Relaxed point defects in La3Sc5O12 (Ia-3d)

Each is one defect in a periodic cell, named by the atoms that it adds and removes. Nearby atoms may have rearranged, and its site needn't be the most stable one. Unless it was free, the lattice is the bulk crystal's, which may come from another functional.

Cu in place of one Sc atom (CuLa12O48Sc19, charge -2), loosely relaxed in r2SCAN:
80
Lattice="6.5796 6.5796 -6.5796 6.5796 6.5796 6.5796 6.5796 -6.5796 -6.5796" pbc="T T T"
O 12.795 0.899 -10.958
Sc 11.516 0.016 -9.819
O 14.494 2.619 -9.509
O 10.183 1.311 -9.108
Sc 13.158 3.292 -8.24
O 9.131 3.655 -7.884
O 8.541 -0.386 -7.307
O 12.452 1.961 -6.961
O 7.484 -4.418 -6.904
O 13.859 4.593 -6.928
Sc 9.874 -1.657 -6.59
La 9.845 1.648 -6.588
Sc 9.913 4.938 -6.57
La 16.532 4.942 -6.569
O 7.34 1.938 -6.234
O 11.174 -0.342 -5.884
O 15.139 6.938 -5.841
O 8.804 6.244 -5.69
O 9.179 -2.915 -5.258
O 15.725 2.924 -5.251
O 10.62 3.609 -5.277
La 6.559 -3.356 -4.929
Sc 6.565 3.225 -4.934
La 13.164 3.276 -4.949
O 6.913 -0.708 -4.597
O 13.512 0.739 -4.619
O 12.786 5.866 -4.616
O 9.5 1.322 -4.025
O 16.804 5.273 -3.996
O 10.251 7.93 -3.973
O 5.266 2.522 -3.608
O 7.883 3.995 -3.649
O 14.474 9.132 -3.645
La 8.186 6.586 -3.394
Sc 9.862 -3.279 -3.294
La 4.926 -0.011 -3.271
Sc 8.224 -0.002 -3.298
La 11.501 -0.024 -3.311
Sc 3.295 3.286 -3.285
Sc 9.869 3.297 -3.297
Sc 11.498 6.576 -3.289
La 14.793 6.582 -3.31
Sc 16.43 9.87 -3.28
O 14.469 4.031 -2.96
O 5.239 -2.567 -2.921
O 11.849 2.598 -2.949
O 9.504 -1.315 -2.601
O 2.927 1.311 -2.568
O 10.221 5.255 -2.563
O 6.955 0.719 -1.972
O 6.229 5.809 -1.957
O 12.803 7.271 -1.979
Sc 13.169 3.322 -1.65
La 6.582 3.301 -1.638
La 13.127 9.93 -1.621
O 9.139 2.944 -1.315
O 4.028 3.649 -1.326
O 10.545 9.496 -1.346
O 11.052 0.324 -0.863
O 4.637 -0.358 -0.764
Cu 13.046 0.583 -0.677
O 8.561 6.926 -0.7
O 12.4 4.602 -0.354
Sc 6.598 -0.007 -0.008
La 3.284 1.615 0.04
Sc 9.871 1.636 -0.016
La 9.87 4.935 -0.007
Sc 6.591 6.576 -0.013
Sc 13.153 6.564 -0.002
Sc 9.866 8.233 -0.003
O 5.88 1.974 0.351
O 7.302 4.603 0.373
O 12.251 10.911 0.35
O 11.185 6.944 0.713
O 10.564 2.942 1.315
Sc 6.582 3.281 1.657
O 9.513 5.272 2.565
O 5.252 4.007 2.909
Sc 8.204 6.574 3.289
O 6.883 5.744 4.472

Cu in place of one Sc atom (CuLa12O48Sc19, atomic moments summing to 1.9 μB), loosely relaxed in r2SCAN:
80
Lattice="6.5796 6.5796 -6.5796 6.5796 6.5796 6.5796 6.5796 -6.5796 -6.5796" pbc="T T T"
O 12.811 0.733 -11.18
Sc 11.514 0 -9.87
Sc 9.869 3.283 -9.862
O 14.493 2.576 -9.498
O 10.215 1.308 -9.137
Sc 13.169 3.3 -8.216
O 9.155 3.65 -7.885
O 8.537 -0.37 -7.295
O 7.297 -4.596 -6.942
O 12.451 1.97 -6.943
O 13.852 4.614 -6.888
Sc 6.583 -6.573 -6.572
Sc 9.861 -1.653 -6.571
La 9.866 1.64 -6.598
Sc 9.881 4.932 -6.564
La 16.442 4.946 -6.561
O 7.272 1.966 -6.274
O 11.175 -0.353 -5.867
O 8.567 6.238 -5.869
O 15.116 6.954 -5.868
O 9.177 -2.982 -5.258
O 15.738 2.928 -5.276
O 10.613 3.612 -5.283
La 6.585 -3.31 -4.928
Sc 6.589 3.28 -4.945
La 13.152 3.27 -4.926
O 6.936 -0.718 -4.612
O 13.509 0.723 -4.602
O 12.768 5.925 -4.553
O 9.512 1.314 -4.007
O 16.796 5.27 -4.023
O 10.258 7.845 -3.944
O 7.913 4.003 -3.663
O 5.275 2.576 -3.643
O 14.464 9.156 -3.629
La 4.938 -0.002 -3.289
Sc 8.22 0 -3.29
La 11.517 0.001 -3.289
Sc 9.89 3.291 -3.315
Sc 16.448 3.298 -3.298
La 8.277 6.579 -3.295
Cu 11.513 6.579 -3.292
La 14.748 6.577 -3.295
Sc 9.89 9.868 -3.267
O 14.463 4.001 -2.951
O 5.276 -2.577 -2.939
O 11.849 2.558 -2.934
O 9.513 -1.315 -2.574
O 2.944 1.312 -2.569
O 10.257 5.315 -2.638
O 6.935 0.719 -1.97
O 6.232 5.847 -1.981
O 12.769 7.234 -2.03
La 6.585 3.31 -1.654
La 13.15 9.89 -1.659
Sc 13.149 3.304 -1.644
O 9.175 2.983 -1.325
O 3.997 3.65 -1.318
O 10.61 9.548 -1.297
O 4.602 -0.359 -0.733
O 11.175 0.354 -0.714
O 8.567 6.918 -0.715
O 12.42 4.585 -0.323
Sc 6.558 0.023 0.007
La 3.302 1.629 -0.017
Sc 9.862 1.656 -0.011
La 9.882 4.945 0.016
Sc 6.583 6.572 -0.008
Sc 13.136 6.557 -0.01
Sc 9.88 8.224 -0.017
O 5.84 1.995 0.321
O 7.296 4.595 0.362
O 12.449 11.188 0.361
O 11.181 6.937 0.734
O 10.578 2.93 1.319
Sc 6.571 3.274 1.644
O 9.523 5.269 2.567
O 5.269 4.022 2.931
Sc 8.226 6.58 3.29
O 6.93 5.857 4.601

Cu in place of one Sc atom (CuLa12O48Sc19, charge +2), loosely relaxed in r2SCAN:
80
Lattice="6.5796 6.5796 -6.5796 6.5796 6.5796 6.5796 6.5796 -6.5796 -6.5796" pbc="T T T"
O 12.871 0.719 -11.154
Sc 11.562 -0.023 -9.869
Sc 9.921 3.291 -9.858
O 14.538 2.553 -9.504
O 10.211 1.265 -9.169
Sc 13.208 3.295 -8.202
O 9.21 3.647 -7.882
O 8.589 -0.367 -7.263
O 12.479 1.905 -6.999
O 7.258 -4.517 -6.942
O 13.774 4.61 -6.795
Sc 6.577 -6.563 -6.571
La 9.93 1.64 -6.585
Sc 9.892 -1.67 -6.54
Sc 6.653 0.086 -6.536
Sc 9.92 4.926 -6.537
La 16.453 4.926 -6.526
O 7.342 2.005 -6.21
O 11.216 -0.376 -5.86
O 8.585 6.251 -5.884
O 15.015 6.925 -5.797
O 15.742 2.9 -5.284
O 10.68 3.611 -5.252
O 9.207 -3.017 -5.237
La 13.203 3.047 -4.966
La 6.671 -3.387 -4.872
Sc 6.589 3.315 -4.934
O 6.946 -0.83 -4.674
O 13.539 0.667 -4.628
O 9.544 1.257 -4.05
O 16.813 5.284 -4.031
O 11.443 6.957 -3.985
O 10.334 7.87 -4.048
O 5.261 2.588 -3.653
O 7.948 3.995 -3.666
O 14.524 9.157 -3.653
Sc 8.247 -0.058 -3.38
La 4.923 -0.009 -3.371
La 11.534 -0.036 -3.266
Sc 9.895 3.204 -3.301
Sc 16.454 3.312 -3.316
La 8.324 6.5 -3.312
La 14.832 6.653 -3.256
Sc 9.929 9.911 -3.236
O 14.382 4.092 -3.065
O 5.325 -2.611 -2.933
O 11.889 2.489 -2.943
O 9.51 -1.334 -2.564
O 2.916 1.33 -2.595
O 10.173 5.133 -2.509
Cu 11.668 6.124 -2.347
O 6.951 0.677 -2.073
O 6.29 5.794 -2.011
O 12.943 7.349 -1.924
La 6.591 3.311 -1.672
Sc 13.145 3.35 -1.706
La 13.202 9.917 -1.65
O 9.127 2.862 -1.305
O 3.968 3.665 -1.347
O 10.628 9.529 -1.293
O 12.25 4.969 -0.887
O 4.619 -0.36 -0.758
O 11.149 0.332 -0.666
O 8.587 6.89 -0.725
Sc 6.581 0.06 -0.223
La 3.294 1.629 -0.106
La 9.789 4.891 0.047
Sc 6.594 6.511 -0.034
Sc 9.902 8.198 -0.018
Sc 9.833 1.619 0.054
O 5.853 1.957 0.253
O 7.291 4.544 0.371
O 12.452 11.207 0.361
O 11.209 6.931 0.76
O 10.668 2.949 1.281
Sc 6.568 3.197 1.641
O 9.543 5.248 2.584
O 5.301 4.003 2.942
Sc 8.235 6.546 3.3
O 6.932 5.873 4.621

Cu in place of one Sc atom (CuLa12O48Sc19, charge -1, atomic moments summing to 1 μB), loosely relaxed in r2SCAN:
80
Lattice="6.5796 6.5796 -6.5796 6.5796 6.5796 6.5796 6.5796 -6.5796 -6.5796" pbc="T T T"
O 12.804 0.888 -10.934
Sc 9.869 -3.288 -9.87
Sc 11.505 0.01 -9.805
O 14.511 2.621 -9.471
O 10.186 1.315 -9.11
Sc 13.152 3.299 -8.224
O 9.155 3.647 -7.897
O 8.56 -0.348 -7.293
O 7.269 -4.677 -6.926
O 12.428 1.972 -6.947
O 13.867 4.603 -6.925
Sc 9.867 -1.649 -6.568
La 9.87 1.66 -6.566
Sc 9.819 4.948 -6.57
La 16.52 4.956 -6.562
O 7.294 2 -6.235
O 11.183 -0.354 -5.859
O 8.481 6.225 -5.865
O 15.162 6.933 -5.889
O 9.124 -2.951 -5.279
O 15.748 2.941 -5.272
O 10.577 3.663 -5.265
Sc 6.588 3.339 -4.953
La 6.574 -3.352 -4.934
La 13.163 3.295 -4.937
O 6.936 -0.691 -4.6
O 13.523 0.77 -4.637
O 12.815 5.867 -4.6
O 9.509 1.321 -4.018
O 16.796 5.276 -4.007
O 10.196 7.874 -4.016
O 5.276 2.6 -3.655
O 7.894 4.011 -3.63
O 14.481 9.131 -3.647
Sc 3.291 -3.29 -3.291
La 4.95 -0.003 -3.289
Sc 8.234 0.004 -3.285
La 11.554 -0.013 -3.272
Sc 9.872 3.288 -3.29
La 8.186 6.598 -3.317
Sc 11.506 6.576 -3.294
La 14.79 6.578 -3.293
O 5.263 -2.555 -2.941
O 11.848 2.568 -2.949
O 14.465 3.979 -2.924
O 9.546 -1.295 -2.566
O 2.948 1.305 -2.574
O 10.228 5.258 -2.565
O 6.923 0.713 -1.981
O 12.805 7.274 -1.982
O 6.221 5.808 -1.947
La 13.168 9.932 -1.665
Sc 13.153 3.241 -1.626
La 6.577 3.285 -1.641
O 9.163 2.918 -1.314
O 3.993 3.639 -1.309
O 10.618 9.534 -1.305
O 4.579 -0.353 -0.694
O 11.262 0.35 -0.721
O 8.559 6.933 -0.726
O 12.447 4.584 -0.349
Sc 6.581 -0.001 0
La 3.22 1.623 -0.016
Sc 9.926 1.629 -0.015
La 9.879 4.924 -0.014
Sc 6.581 6.58 -0.002
Sc 13.158 6.581 -0.001
Sc 9.872 8.232 -0.017
O 5.872 1.976 0.343
O 12.474 11.251 0.338
O 7.316 4.608 0.365
O 11.179 6.935 0.713
O 10.585 2.93 1.314
Sc 6.589 3.279 1.641
O 9.555 5.264 2.528
O 5.228 3.963 2.884
Sc 8.24 6.572 3.222
Sc 3.291 3.289 3.288
O 6.937 5.694 4.347
Cu 6.585 6.579 6.571

Cu in place of one Sc atom (CuLa12O48Sc19, charge +1, atomic moments summing to 2.8 μB), loosely relaxed in r2SCAN:
80
Lattice="6.5796 6.5796 -6.5796 6.5796 6.5796 6.5796 6.5796 -6.5796 -6.5796" pbc="T T T"
O 12.827 0.737 -11.164
Sc 11.517 0 -9.87
Sc 9.865 3.275 -9.852
O 14.52 2.561 -9.502
O 10.202 1.293 -9.134
Sc 13.182 3.297 -8.221
O 9.154 3.659 -7.877
O 8.511 -0.364 -7.313
O 7.295 -4.587 -6.951
O 12.464 1.956 -6.962
O 13.837 4.615 -6.875
Sc 6.585 -6.562 -6.565
Sc 9.846 -1.647 -6.574
La 9.868 1.642 -6.61
Sc 9.886 4.937 -6.554
La 16.443 4.944 -6.55
Sc 6.552 -0.037 -6.545
O 7.258 1.966 -6.287
O 11.171 -0.352 -5.882
O 15.088 6.948 -5.852
O 8.584 6.261 -5.847
O 9.193 -2.995 -5.257
O 15.737 2.919 -5.284
O 10.62 3.603 -5.284
La 6.586 -3.32 -4.928
La 13.158 3.216 -4.94
Sc 6.603 3.284 -4.94
O 6.94 -0.724 -4.605
O 13.513 0.713 -4.612
O 12.694 5.948 -4.558
O 9.512 1.313 -4.014
O 16.784 5.285 -4.028
O 10.334 7.845 -3.919
O 7.94 4.019 -3.658
O 5.278 2.591 -3.644
O 14.446 9.134 -3.607
Sc 9.897 -3.254 -3.255
La 4.929 -0.002 -3.289
Sc 8.224 0 -3.29
La 11.525 0 -3.289
Sc 9.897 3.254 -3.325
Sc 16.444 3.305 -3.308
La 8.248 6.58 -3.293
Cu 11.515 6.58 -3.291
La 14.782 6.577 -3.297
O 14.445 4.022 -2.974
O 5.278 -2.592 -2.938
O 11.853 2.544 -2.94
O 10.335 5.313 -2.659
O 9.513 -1.313 -2.567
O 2.94 1.321 -2.577
O 6.939 0.726 -1.977
O 6.248 5.842 -1.996
O 12.696 7.212 -2.025
La 6.585 3.319 -1.652
Sc 13.143 3.316 -1.65
La 13.158 9.945 -1.647
O 9.19 2.995 -1.325
O 3.985 3.671 -1.333
O 10.618 9.557 -1.294
O 4.596 -0.352 -0.748
O 11.172 0.354 -0.699
O 8.584 6.895 -0.735
O 12.409 4.583 -0.313
La 3.292 1.645 -0.071
Sc 6.55 0.037 -0.037
Sc 9.846 1.648 -0.008
Sc 6.585 6.562 -0.016
Sc 9.885 8.22 -0.028
La 9.871 4.928 0.07
O 5.829 1.997 0.312
O 7.293 4.587 0.371
O 12.463 11.202 0.379
O 11.176 6.93 0.746
O 10.566 2.908 1.333
Sc 6.564 3.263 1.65
O 9.519 5.259 2.576
O 5.273 4.037 2.938
Sc 8.225 6.58 3.289
O 6.933 5.868 4.611

Cu in place of one Sc atom (CuLa12O48Sc19, charge +4), loosely relaxed in r2SCAN:
80
Lattice="6.5796 6.5796 -6.5796 6.5796 6.5796 6.5796 6.5796 -6.5796 -6.5796" pbc="T T T"
O 12.868 0.721 -11.149
Sc 11.546 -0.02 -9.871
Sc 9.923 3.286 -9.853
O 14.549 2.538 -9.509
O 10.215 1.272 -9.164
Sc 13.215 3.302 -8.209
O 9.2 3.657 -7.881
O 8.559 -0.375 -7.268
O 12.474 1.911 -7.01
O 7.267 -4.523 -6.947
O 13.776 4.617 -6.791
Sc 6.577 -6.554 -6.571
La 9.927 1.633 -6.615
Sc 9.878 -1.674 -6.545
Sc 6.657 0.079 -6.5
Sc 9.913 4.934 -6.534
La 16.449 4.926 -6.525
O 7.327 1.999 -6.228
O 11.209 -0.377 -5.876
O 8.609 6.286 -5.833
O 15.024 6.938 -5.81
O 15.74 2.901 -5.293
O 10.684 3.618 -5.259
O 9.232 -3.047 -5.233
La 13.205 3.048 -4.966
La 6.664 -3.395 -4.873
Sc 6.584 3.313 -4.936
O 6.949 -0.827 -4.673
O 13.532 0.658 -4.634
O 9.539 1.257 -4.069
O 16.803 5.291 -4.043
O 10.432 7.801 -4.018
O 11.451 6.915 -3.905
O 5.258 2.589 -3.653
O 7.953 4.001 -3.67
O 14.51 9.156 -3.644
La 4.917 -0.004 -3.357
Sc 8.242 -0.042 -3.374
La 11.535 -0.026 -3.276
Sc 9.894 3.176 -3.333
Sc 16.447 3.316 -3.33
La 8.264 6.498 -3.279
La 14.866 6.651 -3.282
Sc 9.904 -3.202 -3.216
O 14.376 4.104 -3.076
O 5.327 -2.595 -2.935
O 11.88 2.481 -2.95
O 2.915 1.337 -2.602
O 9.499 -1.324 -2.548
O 10.194 5.132 -2.534
Cu 11.683 6.048 -2.267
O 6.954 0.708 -2.073
O 6.294 5.797 -2.018
O 12.919 7.306 -1.963
La 6.581 3.3 -1.674
Sc 13.156 3.325 -1.725
La 13.212 9.947 -1.64
O 3.972 3.678 -1.359
O 9.152 2.897 -1.322
O 10.639 9.523 -1.306
O 12.249 4.941 -0.86
O 4.617 -0.353 -0.748
O 11.162 0.338 -0.677
O 8.588 6.887 -0.74
Sc 6.589 0.062 -0.227
La 3.289 1.648 -0.163
Sc 9.849 1.625 0.041
Sc 6.59 6.528 -0.033
Sc 9.903 8.2 -0.024
La 9.758 4.904 0.104
O 5.842 1.947 0.283
O 7.292 4.552 0.362
O 12.462 11.221 0.368
O 11.207 6.917 0.746
O 10.665 2.951 1.287
Sc 6.57 3.212 1.638
O 9.536 5.246 2.584
O 5.285 3.993 2.943
Sc 8.233 6.555 3.295
O 6.938 5.869 4.624

Cu in place of one Sc atom (CuLa12O48Sc19, charge +3, atomic moments summing to 0.9 μB), loosely relaxed in r2SCAN:
80
Lattice="6.5796 6.5796 -6.5796 6.5796 6.5796 6.5796 6.5796 -6.5796 -6.5796" pbc="T T T"
O 12.861 0.72 -11.15
Sc 11.545 -0.018 -9.87
Sc 9.919 3.292 -9.852
O 14.56 2.525 -9.508
O 10.212 1.277 -9.161
Sc 13.219 3.295 -8.207
O 9.196 3.656 -7.883
O 8.578 -0.377 -7.257
O 7.255 -4.512 -6.951
O 12.471 1.912 -7.014
O 13.772 4.621 -6.801
Sc 6.574 -6.557 -6.568
La 9.925 1.646 -6.6
Sc 9.892 -1.672 -6.534
Sc 6.657 0.09 -6.52
Sc 9.9 4.935 -6.534
La 16.45 4.929 -6.524
O 7.341 2.001 -6.224
O 11.207 -0.368 -5.862
O 8.605 6.299 -5.835
O 15.01 6.931 -5.805
O 15.739 2.909 -5.301
O 10.688 3.636 -5.253
O 9.24 -3.062 -5.237
La 13.193 3.052 -4.98
La 6.665 -3.395 -4.873
Sc 6.59 3.311 -4.94
O 6.956 -0.834 -4.679
O 13.527 0.664 -4.63
O 9.546 1.274 -4.059
O 10.509 7.757 -4.089
O 16.808 5.29 -4.045
O 11.531 6.933 -3.95
O 5.261 2.586 -3.663
O 7.942 3.999 -3.66
O 14.513 9.161 -3.653
La 4.922 -0.01 -3.384
Sc 8.237 -0.025 -3.387
La 11.532 -0.013 -3.272
Sc 9.89 3.205 -3.305
Sc 16.455 3.319 -3.343
La 8.246 6.487 -3.259
La 14.865 6.647 -3.261
Sc 9.896 -3.174 -3.221
O 14.377 4.103 -3.086
O 11.881 2.489 -2.951
O 5.334 -2.607 -2.937
O 9.485 -1.315 -2.556
O 2.909 1.339 -2.62
O 10.191 5.156 -2.546
Cu 11.701 6.054 -2.3
O 6.937 0.705 -2.09
O 6.28 5.801 -2.014
O 12.936 7.315 -1.952
La 6.581 3.302 -1.674
Sc 13.15 3.334 -1.732
La 13.208 9.939 -1.649
O 3.967 3.686 -1.367
O 9.134 2.877 -1.304
O 10.622 9.52 -1.321
O 12.245 4.955 -0.886
O 4.608 -0.354 -0.749
O 11.15 0.337 -0.675
O 8.579 6.892 -0.734
Sc 6.587 0.069 -0.241
La 3.275 1.647 -0.194
Sc 9.837 1.627 0.048
Sc 6.582 6.522 -0.027
Sc 9.902 8.199 -0.025
La 9.767 4.895 0.067
O 5.84 1.954 0.279
O 7.29 4.556 0.358
O 12.465 11.212 0.358
O 11.207 6.923 0.741
O 10.676 2.955 1.282
Sc 6.57 3.223 1.633
O 9.539 5.246 2.574
O 5.282 3.99 2.943
Sc 8.23 6.549 3.285
O 6.939 5.879 4.622

Co in place of one Sc atom (CoLa12O48Sc19, atomic moments summing to 3.9 μB), loosely relaxed in r2SCAN:
80
Lattice="6.5796 6.5796 -6.5796 6.5796 6.5796 6.5796 6.5796 -6.5796 -6.5796" pbc="T T T"
O 12.789 0.634 -11.348
Sc 11.53 -0.004 -9.927
O 14.452 2.543 -9.551
O 10.247 1.305 -9.182
Sc 13.164 3.283 -8.232
O 9.138 3.629 -7.895
O 8.562 -0.337 -7.307
O 7.304 -4.621 -6.921
O 12.446 1.984 -6.919
O 13.878 4.6 -6.941
Sc 9.873 -1.64 -6.588
La 9.886 1.647 -6.578
Sc 9.843 4.937 -6.584
La 16.486 4.947 -6.581
O 7.29 1.985 -6.217
O 11.184 -0.349 -5.869
O 15.151 6.931 -5.871
O 8.539 6.226 -5.846
O 9.158 -2.931 -5.27
O 15.727 2.943 -5.268
O 10.576 3.648 -5.271
La 6.577 -3.295 -4.957
Sc 6.58 3.319 -4.936
La 13.166 3.301 -4.938
O 6.932 -0.73 -4.609
O 13.513 0.693 -4.574
O 12.814 5.858 -4.599
O 9.528 1.303 -4.004
O 16.797 5.266 -4.007
O 10.228 7.894 -4.015
O 5.268 2.577 -3.651
O 7.897 4.011 -3.632
O 14.472 9.152 -3.644
Sc 3.291 -3.29 -3.291
La 4.933 -0.01 -3.289
Sc 8.22 -0.005 -3.294
Sc 3.291 3.291 -3.291
Sc 9.872 3.29 -3.291
La 8.225 6.56 -3.334
Sc 11.52 6.585 -3.288
La 14.804 6.585 -3.294
La 11.518 0.017 -3.246
O 5.269 -2.574 -2.941
O 11.846 2.566 -2.949
O 14.473 4.002 -2.93
O 9.512 -1.315 -2.569
O 2.944 1.315 -2.576
O 10.213 5.276 -2.578
O 6.925 0.723 -1.984
O 6.23 5.887 -2.008
O 12.808 7.314 -1.974
La 6.575 3.282 -1.643
Sc 13.161 3.26 -1.645
La 13.161 9.879 -1.632
O 9.165 2.931 -1.311
O 4.015 3.639 -1.314
O 10.582 9.513 -1.315
O 4.59 -0.352 -0.713
O 11.206 0.352 -0.737
O 8.558 6.931 -0.713
O 12.451 4.596 -0.366
Co 0.002 -0.001 -0.001
Sc 6.581 -0.001 -0.001
La 3.258 1.634 -0.004
Sc 9.9 1.64 0
La 9.857 4.934 -0.004
Sc 6.58 6.581 -0.002
Sc 13.159 6.58 -0.003
Sc 9.868 8.222 0.005
O 7.298 4.599 0.336
O 12.44 11.2 0.34
O 5.865 1.978 0.356
O 11.178 6.92 0.725
O 10.601 2.948 1.312
Sc 6.578 3.298 1.646
O 9.492 5.272 2.598
O 5.289 4.037 2.964
Sc 3.292 3.291 3.287
Sc 8.213 6.584 3.344
O 6.955 5.946 4.765

Co in place of one Sc atom (CoLa12O48Sc19, charge +2, atomic moments summing to 3.8 μB), loosely relaxed in r2SCAN:
80
Lattice="6.5796 6.5796 -6.5796 6.5796 6.5796 6.5796 6.5796 -6.5796 -6.5796" pbc="T T T"
O 12.833 0.738 -11.156
Sc 11.512 0 -9.87
Sc 9.871 3.268 -9.841
O 14.54 2.546 -9.494
O 10.188 1.278 -9.126
Sc 13.193 3.302 -8.216
O 9.162 3.663 -7.865
O 8.509 -0.369 -7.3
O 7.292 -4.582 -6.963
O 12.469 1.947 -6.975
O 13.815 4.623 -6.848
Sc 6.582 -6.553 -6.564
Sc 9.848 -1.651 -6.561
La 9.87 1.638 -6.619
Sc 6.562 -0.064 -6.503
Sc 9.897 4.949 -6.549
La 16.445 4.947 -6.544
O 7.236 1.957 -6.315
O 11.169 -0.348 -5.873
O 15.087 6.952 -5.863
O 8.585 6.27 -5.844
O 15.744 2.916 -5.296
O 10.64 3.627 -5.267
O 9.206 -3.016 -5.247
La 13.177 3.161 -4.954
La 6.58 -3.337 -4.925
Sc 6.615 3.279 -4.946
O 6.945 -0.74 -4.59
O 13.515 0.714 -4.614
O 12.616 6.165 -4.553
O 9.509 1.32 -4.016
O 16.769 5.301 -4.035
O 10.394 7.748 -3.963
O 7.96 4.031 -3.666
O 5.281 2.607 -3.649
O 14.424 9.106 -3.575
La 4.924 -0.002 -3.289
Sc 8.225 0 -3.289
La 11.534 -0.001 -3.289
Sc 9.894 3.223 -3.336
Sc 16.45 3.313 -3.318
La 8.218 6.577 -3.289
Co 11.499 6.58 -3.29
La 14.793 6.581 -3.295
Sc 9.893 -3.223 -3.246
O 14.422 4.052 -3.009
O 5.281 -2.606 -2.933
O 11.854 2.548 -2.942
O 9.508 -1.321 -2.566
O 2.934 1.333 -2.591
O 10.396 5.411 -2.616
O 6.943 0.743 -1.992
O 6.252 5.84 -2.004
O 12.618 6.995 -2.029
La 6.583 3.339 -1.653
Sc 13.145 3.332 -1.655
La 13.179 10.001 -1.638
O 9.205 3.015 -1.336
O 3.97 3.687 -1.347
O 10.64 9.532 -1.313
O 4.599 -0.34 -0.763
O 11.171 0.35 -0.706
O 8.586 6.885 -0.735
O 12.405 4.569 -0.292
Sc 6.561 0.064 -0.079
La 3.277 1.652 -0.11
Sc 9.848 1.652 -0.021
Sc 6.581 6.552 -0.017
Sc 9.896 8.209 -0.033
La 9.859 4.919 0.11
O 5.823 2.011 0.291
O 7.292 4.583 0.384
O 12.467 11.21 0.39
O 11.179 6.919 0.762
O 10.551 2.891 1.347
Sc 6.565 3.247 1.653
O 9.514 5.248 2.588
O 5.272 4.031 2.937
Sc 8.229 6.579 3.289
O 6.936 5.867 4.613

Co in place of one Sc atom (CoLa12O48Sc19, charge +4, atomic moments summing to 1.8 μB), loosely relaxed in r2SCAN:
80
Lattice="6.5796 6.5796 -6.5796 6.5796 6.5796 6.5796 6.5796 -6.5796 -6.5796" pbc="T T T"
O 12.849 0.743 -11.142
Sc 11.515 0 -9.87
Sc 9.869 3.268 -9.833
O 14.55 2.549 -9.5
O 10.176 1.269 -9.129
Sc 13.195 3.306 -8.219
O 9.154 3.669 -7.866
O 8.481 -0.37 -7.323
O 7.294 -4.574 -6.958
O 12.481 1.938 -6.985
O 13.806 4.634 -6.842
Sc 6.579 -6.545 -6.559
Sc 9.835 -1.651 -6.565
La 9.868 1.644 -6.63
Sc 6.553 -0.064 -6.48
Sc 9.894 4.945 -6.538
La 16.448 4.943 -6.53
O 7.225 1.947 -6.32
O 11.166 -0.35 -5.899
O 8.608 6.296 -5.815
O 15.06 6.952 -5.839
O 15.737 2.911 -5.295
O 10.636 3.599 -5.281
O 9.231 -3.033 -5.24
La 13.173 3.156 -4.953
La 6.585 -3.338 -4.928
Sc 6.617 3.275 -4.943
O 6.948 -0.746 -4.6
O 13.52 0.701 -4.629
O 12.53 6.041 -4.503
O 9.506 1.305 -4.036
O 16.757 5.31 -4.031
O 10.492 7.788 -3.832
O 7.972 4.029 -3.661
O 5.281 2.607 -3.644
O 14.423 9.104 -3.577
Sc 9.899 3.187 -3.355
La 4.922 0.001 -3.291
Sc 8.226 -0.001 -3.289
La 11.531 -0.001 -3.294
Sc 16.449 3.312 -3.326
La 8.205 6.577 -3.29
Co 11.511 6.578 -3.29
La 14.81 6.579 -3.294
Sc 9.898 -3.188 -3.226
O 14.421 4.051 -3.004
O 5.28 -2.606 -2.936
O 11.856 2.521 -2.949
O 10.493 5.369 -2.745
O 2.935 1.335 -2.589
O 9.507 -1.306 -2.546
O 12.535 7.111 -2.079
O 6.948 0.748 -1.982
O 6.269 5.837 -2.018
La 6.59 3.342 -1.651
Sc 13.131 3.331 -1.656
La 13.174 10.006 -1.635
O 3.973 3.693 -1.352
O 9.23 3.032 -1.342
O 10.636 9.56 -1.298
O 4.596 -0.346 -0.769
O 8.608 6.862 -0.767
O 11.169 0.353 -0.685
O 12.387 4.589 -0.311
Sc 6.554 0.064 -0.101
La 3.274 1.658 -0.137
Sc 9.837 1.652 -0.016
Sc 6.577 6.544 -0.023
Sc 9.892 8.214 -0.044
La 9.85 4.916 0.135
O 5.808 1.99 0.31
O 7.292 4.575 0.38
O 12.481 11.22 0.402
O 11.174 6.924 0.766
O 10.554 2.886 1.352
Sc 6.553 3.247 1.657
O 9.515 5.246 2.587
O 5.274 4.057 2.946
Sc 8.226 6.579 3.289
O 6.939 5.88 4.626
